Relaxed crystal structures

Mg11GeTe8Se4 (P1), relaxed in HSEsol:
{"group": "P1", "cell": {"a": 7.697, "b": 13.342, "c": 7.645, "alpha": 88.88, "beta": 110.05, "gamma": 91.51}, "sites": [["Ge", "1a", 0.5174, 0.2692, 0.0264], ["Mg", "1a", 0.0136, 0.0711, -0.0025], ["Mg", "1a", 0.0027, 0.9253, 0.5], ["Mg", "1a", 0.4867, 0.582, 0.0127], ["Mg", "1a", 0.4971, 0.432, 0.513], ["Mg", "1a", 0.0088, 0.2397, 0.5247], ["Mg", "1a", 0.0029, 0.7601, 0.0229], ["Mg", "1a", 0.5051, 0.7393, 0.5265], ["Mg", "1a", 0.018, 0.4215, 0.0254], ["Mg", "1a", 0.0279, 0.5837, 0.5241], ["Mg", "1a", 0.5392, 0.9177, 0.0186], ["Mg", "1a", 0.5373, 0.0833, 0.5186], ["Te", "1a", 0.401, 0.0854, 0.1307], ["Te", "1a", 0.3876, 0.9157, 0.635], ["Te", "1a", 0.8715, 0.5854, 0.1396], ["Te", "1a", 0.883, 0.4126, 0.6387], ["Te", "1a", 0.3938, 0.248, 0.6382], ["Te", "1a", 0.3839, 0.7547, 0.1431], ["Te", "1a", 0.8874, 0.7519, 0.6386], ["Te", "1a", 0.9016, 0.2383, 0.1378], ["Se", "1a", 0.3655, 0.4372, 0.1602], ["Se", "1a", 0.3843, 0.5819, 0.6524], ["Se", "1a", 0.8943, 0.9193, 0.1395], ["Se", "1a", 0.8925, 0.0771, 0.6381]]}

Mg8GaTe6Se3 (P1), relaxed in HSEsol:
{"group": "P1", "cell": {"a": 13.396, "b": 13.08, "c": 7.678, "alpha": 88.96, "beta": 107.31, "gamma": 120.64}, "sites": [["Ga", "1a", 0.3492, 0.436, 0.0243], ["Ga", "1a", 0.7068, 0.1698, -0.0076], ["Mg", "1a", 0.0035, 0.0738, -0.0017], ["Mg", "1a", 0.6662, 0.4065, 0.015], ["Mg", "1a", 0.3567, 0.7596, -0.0071], ["Mg", "1a", -0.0003, 0.9254, 0.4926], ["Mg", "1a", 0.6588, 0.2514, 0.5183], ["Mg", "1a", 0.342, 0.5986, 0.4993], ["Mg", "1a", 0.0047, 0.2406, 0.5409], ["Mg", "1a", 0.6687, 0.5707, 0.523], ["Mg", "1a", 0.3336, 0.9043, 0.5056], ["Mg", "1a", -0.0022, 0.7541, 0.0114], ["Mg", "1a", 0.0311, 0.4272, 0.0298], ["Mg", "1a", 0.6877, 0.7806, 0.009], ["Mg", "1a", 0.3512, 0.0935, 0.0187], ["Mg", "1a", 0.0199, 0.5878, 0.5253], ["Mg", "1a", 0.6857, 0.9283, 0.4874], ["Mg", "1a", 0.3579, 0.2648, 0.53], ["Te", "1a", 0.2649, 0.2273, 0.1396], ["Te", "1a", 0.9241, 0.5383, 0.1431], ["Te", "1a", 0.6097, 0.9193, 0.1104], ["Te", "1a", 0.2552, 0.0413, 0.6323], ["Te", "1a", 0.9188, 0.3706, 0.6513], ["Te", "1a", 0.5942, 0.7127, 0.6288], ["Te", "1a", 0.2637, 0.387, 0.6626], ["Te", "1a", 0.9215, 0.7095, 0.6291], ["Te", "1a", 0.5821, 0.0293, 0.6167], ["Te", "1a", 0.2509, 0.8673, 0.1227], ["Te", "1a", 0.9608, 0.2182, 0.172], ["Te", "1a", 0.5894, 0.5537, 0.1362], ["Se", "1a", 0.2762, 0.5539, 0.1323], ["Se", "1a", 0.9247, 0.8775, 0.1347], ["Se", "1a", 0.5771, 0.2275, 0.1719], ["Se", "1a", 0.257, 0.7039, 0.6334], ["Se", "1a", 0.924, 0.0351, 0.6421], ["Se", "1a", 0.5918, 0.3758, 0.6586]]}

Mg8InTe6Se3 (P1), relaxed in HSEsol:
{"group": "P1", "cell": {"a": 13.439, "b": 13.168, "c": 7.712, "alpha": 88.8, "beta": 107.34, "gamma": 120.62}, "sites": [["In", "1a", 0.3498, 0.4351, 0.0235], ["In", "1a", 0.7092, 0.1843, -0.0254], ["Mg", "1a", -0.0014, 0.0706, -0.0072], ["Mg", "1a", 0.6697, 0.4044, 0.0134], ["Mg", "1a", 0.356, 0.7615, -0.0031], ["Mg", "1a", 0.001, 0.9252, 0.4938], ["Mg", "1a", 0.6587, 0.2513, 0.5237], ["Mg", "1a", 0.3421, 0.6019, 0.5009], ["Mg", "1a", 0.0011, 0.2391, 0.5345], ["Mg", "1a", 0.671, 0.5712, 0.5245], ["Mg", "1a", 0.3322, 0.9029, 0.5088], ["Mg", "1a", -0.0012, 0.7567, 0.0142], ["Mg", "1a", 0.0297, 0.4304, 0.0297], ["Mg", "1a", 0.6881, 0.7799, 0.0069], ["Mg", "1a", 0.3516, 0.0909, 0.0228], ["Mg", "1a", 0.0204, 0.5888, 0.5285], ["Mg", "1a", 0.6851, 0.9233, 0.4811], ["Mg", "1a", 0.3573, 0.2611, 0.5285], ["Te", "1a", 0.2575, 0.2141, 0.1416], ["Te", "1a", 0.9268, 0.5426, 0.1474], ["Te", "1a", 0.6081, 0.9159, 0.1064], ["Te", "1a", 0.2566, 0.0405, 0.6376], ["Te", "1a", 0.9191, 0.3706, 0.651], ["Te", "1a", 0.5938, 0.7109, 0.6276], ["Te", "1a", 0.2589, 0.3837, 0.6416], ["Te", "1a", 0.9236, 0.711, 0.6336], ["Te", "1a", 0.5796, 0.0241, 0.6024], ["Te", "1a", 0.2507, 0.8675, 0.1275], ["Te", "1a", 0.9605, 0.219, 0.1661], ["Te", "1a", 0.6031, 0.5582, 0.1406], ["Se", "1a", 0.2719, 0.5601, 0.1379], ["Se", "1a", 0.9248, 0.8785, 0.136], ["Se", "1a", 0.5748, 0.2319, 0.1799], ["Se", "1a", 0.257, 0.7044, 0.6389], ["Se", "1a", 0.9233, 0.0348, 0.6376], ["Se", "1a", 0.5907, 0.3763, 0.6575]]}

Mg8InTe6Se3 (P1), relaxed in HSEsol:
{"group": "P1", "cell": {"a": 13.345, "b": 13.306, "c": 7.666, "alpha": 89.48, "beta": 107.05, "gamma": 120.23}, "sites": [["In", "1a", 0.0114, 0.7597, 0.0207], ["In", "1a", 0.728, 0.2219, -0.0579], ["Mg", "1a", 0.0029, 0.0714, -0.0116], ["Mg", "1a", 0.6614, 0.4042, -0.0014], ["Mg", "1a", 0.3555, 0.7469, 0.005], ["Mg", "1a", 0.0056, 0.9289, 0.4975], ["Mg", "1a", 0.6589, 0.2535, 0.5052], ["Mg", "1a", 0.3384, 0.594, 0.5002], ["Mg", "1a", 0.0068, 0.2406, 0.5262], ["Mg", "1a", 0.6638, 0.5697, 0.5161], ["Mg", "1a", 0.3395, 0.9058, 0.5301], ["Mg", "1a", 0.3441, 0.4333, 0.0258], ["Mg", "1a", 0.0298, 0.4247, 0.0233], ["Mg", "1a", 0.6814, 0.7647, 0.014], ["Mg", "1a", 0.353, 0.0964, 0.0231], ["Mg", "1a", 0.0267, 0.5913, 0.5316], ["Mg", "1a", 0.6841, 0.9204, 0.4859], ["Mg", "1a", 0.3508, 0.2607, 0.5191], ["Te", "1a", 0.2564, 0.2135, 0.1359], ["Te", "1a", 0.9269, 0.5446, 0.1434], ["Te", "1a", 0.6039, 0.9022, 0.1115], ["Te", "1a", 0.259, 0.0428, 0.6383], ["Te", "1a", 0.9212, 0.373, 0.6379], ["Te", "1a", 0.5938, 0.7118, 0.6309], ["Te", "1a", 0.2609, 0.3844, 0.6431], ["Te", "1a", 0.9241, 0.7124, 0.6345], ["Te", "1a", 0.5879, 0.0342, 0.6144], ["Te", "1a", 0.2652, 0.8755, 0.1407], ["Te", "1a", 0.9427, 0.2079, 0.1476], ["Te", "1a", 0.5987, 0.5493, 0.1368], ["Se", "1a", 0.266, 0.5541, 0.1412], ["Se", "1a", 0.9267, 0.8782, 0.1335], ["Se", "1a", 0.5823, 0.2214, 0.1557], ["Se", "1a", 0.261, 0.7064, 0.6437], ["Se", "1a", 0.9241, 0.0371, 0.6313], ["Se", "1a", 0.5869, 0.3754, 0.6394]]}

Mg8AlTe6Se3 (P1), relaxed in HSEsol:
{"group": "P1", "cell": {"a": 13.131, "b": 13.273, "c": 7.6, "alpha": 90.29, "beta": 106.56, "gamma": 119.69}, "sites": [["Al", "1a", 0.3424, 0.4293, 0.0185], ["Al", "1a", 0.7227, 0.2181, -0.0519], ["Mg", "1a", -0.005, 0.0723, -0.0088], ["Mg", "1a", 0.6791, 0.3998, -0.0141], ["Mg", "1a", 0.3529, 0.7466, 0.0025], ["Mg", "1a", 0.0018, 0.9279, 0.4931], ["Mg", "1a", 0.6656, 0.2553, 0.5193], ["Mg", "1a", 0.3396, 0.5946, 0.4989], ["Mg", "1a", -0.0035, 0.2388, 0.5255], ["Mg", "1a", 0.6687, 0.5742, 0.5081], ["Mg", "1a", 0.3401, 0.9078, 0.5208], ["Mg", "1a", 0.0098, 0.7695, 0.0165], ["Mg", "1a", 0.0148, 0.4249, 0.0187], ["Mg", "1a", 0.6828, 0.7639, 0.0205], ["Mg", "1a", 0.3627, 0.0949, 0.0223], ["Mg", "1a", 0.0261, 0.5993, 0.5261], ["Mg", "1a", 0.6834, 0.9216, 0.4995], ["Mg", "1a", 0.3537, 0.2634, 0.5205], ["Te", "1a", 0.2597, 0.2234, 0.1287], ["Te", "1a", 0.935, 0.5602, 0.1449], ["Te", "1a", 0.6019, 0.898, 0.1239], ["Te", "1a", 0.2599, 0.0478, 0.6346], ["Te", "1a", 0.9252, 0.3825, 0.6358], ["Te", "1a", 0.5935, 0.7112, 0.6339], ["Te", "1a", 0.2573, 0.3844, 0.6518], ["Te", "1a", 0.9245, 0.7189, 0.6311], ["Te", "1a", 0.595, 0.0414, 0.6485], ["Te", "1a", 0.2647, 0.8767, 0.1343], ["Te", "1a", 0.928, 0.2096, 0.1427], ["Te", "1a", 0.5843, 0.5351, 0.1186], ["Se", "1a", 0.2651, 0.5411, 0.1298], ["Se", "1a", 0.9252, 0.8841, 0.1338], ["Se", "1a", 0.5963, 0.2176, 0.1565], ["Se", "1a", 0.2634, 0.7095, 0.6392], ["Se", "1a", 0.924, 0.041, 0.6353], ["Se", "1a", 0.5873, 0.3807, 0.6278]]}

Mg8InTe6Se3 (P1), relaxed in HSEsol:
{"group": "P1", "cell": {"a": 7.713, "b": 13.173, "c": 13.199, "alpha": 118.35, "beta": 106.55, "gamma": 91.19}, "sites": [["Mg", "1a", 0, 0, 0], ["Mg", "1a", 0.0012, 0.6487, 0.6583], ["Mg", "1a", 0.4514, 0.1596, 0.6613], ["Mg", "1a", 0.4536, 0.476, 0.988], ["Mg", "1a", 0.456, 0.4618, 0.3148], ["Mg", "1a", 0.4657, 0.8055, 0.3128], ["Mg", "1a", 0.4731, 0.4666, 0.6542], ["Mg", "1a", 0.4811, 0.1655, 0.0166], ["Mg", "1a", 0.4855, 0.8162, 0.9926], ["Mg", "1a", 0.4903, 0.1634, 0.3424], ["Mg", "1a", 0.9539, 0.307, 0.675], ["Mg", "1a", 0.9647, 0.317, 0.3255], ["Mg", "1a", 0.9802, 0.6355, 0.9844], ["Mg", "1a", 0.9847, 0.9837, 0.3471], ["Mg", "1a", 0.988, 0.6286, 0.3222], ["Mg", "1a", 0.9975, 0.3305, 0.0114], ["In", "1a", 0.4699, 0.8097, 0.6462], ["In", "1a", 0.9684, 0.9476, 0.7107], ["Te", "1a", 0.0782, 0.0954, 0.5998], ["Te", "1a", 0.0888, 0.7653, 0.2359], ["Te", "1a", 0.0923, 0.4281, 0.5794], ["Te", "1a", 0.1058, 0.7798, 0.9098], ["Te", "1a", 0.1069, 0.1114, 0.2545], ["Te", "1a", 0.5742, 0.9476, 0.5624], ["Te", "1a", 0.5994, 0.6029, 0.9048], ["Te", "1a", 0.6012, 0.5984, 0.2416], ["Te", "1a", 0.6054, 0.9483, 0.2446], ["Te", "1a", 0.6064, 0.9479, 0.904], ["Te", "1a", 0.6127, 0.6019, 0.5722], ["Te", "1a", 0.6134, 0.2782, 0.9149], ["Se", "1a", 0.0977, 0.4396, 0.9122], ["Se", "1a", 0.1017, 0.4342, 0.2466], ["Se", "1a", 0.1197, 0.7423, 0.555], ["Se", "1a", 0.1388, 0.1489, 0.9607], ["Se", "1a", 0.5967, 0.2734, 0.5803], ["Se", "1a", 0.6092, 0.2779, 0.2538]]}
